Relaxed surfaces of K2Ge2O5 (P21/c)

Miller indices refer to the conventional cell with roughly a = 8.6 Å, b = 5.2 Å, c = 14.4 Å, beta = 102.0°. A slab's termination, or an adsorbate's site, needn't be the most stable one. Unless it was free, the lattice is the bulk crystal's, which may come from another functional.

A (001) slab (8 Ge, 8 K and 20 O atoms), relaxed in r2SCAN:
36
Lattice="5.2394 0 0 0 8.8436 0 0 0 28.5985" pbc="T T F"
K 3.822 2.277 7.991
K 1.296 8.616 8.403
O 1.256 2.449 8.452
O 3.846 8.636 8.965
Ge 1.028 3.147 9.993
O 1.311 4.891 9.968
O 4.539 2.926 10.415
Ge 4.114 8.034 10.538
O 0.583 7.523 10.66
O 3.207 6.625 11.098
Ge 1.498 6.118 11.233
O 1.92 2.37 11.31
Ge 3.641 2.158 11.732
O 3.925 0.404 11.826
O 1.228 5.624 12.841
O 3.904 2.798 13.282
K 3.913 5.401 13.441
K 1.237 3.083 13.931
K 4.002 0.484 14.667
K 1.326 7.009 15.157
O 1.335 0.769 15.317
O 4.011 6.786 15.758
O 1.315 3.163 16.773
Ge 1.599 1.409 16.867
O 3.319 1.197 17.288
Ge 3.741 6.292 17.366
O 2.033 5.786 17.5
O 4.657 4.887 17.939
Ge 1.126 4.376 18.06
O 0.7 0.641 18.184
Ge 4.212 0.42 18.605
O 3.929 7.52 18.63
O 1.393 3.775 19.633
O 3.983 1.118 20.146
K 3.943 3.794 20.196
K 1.418 1.29 20.608
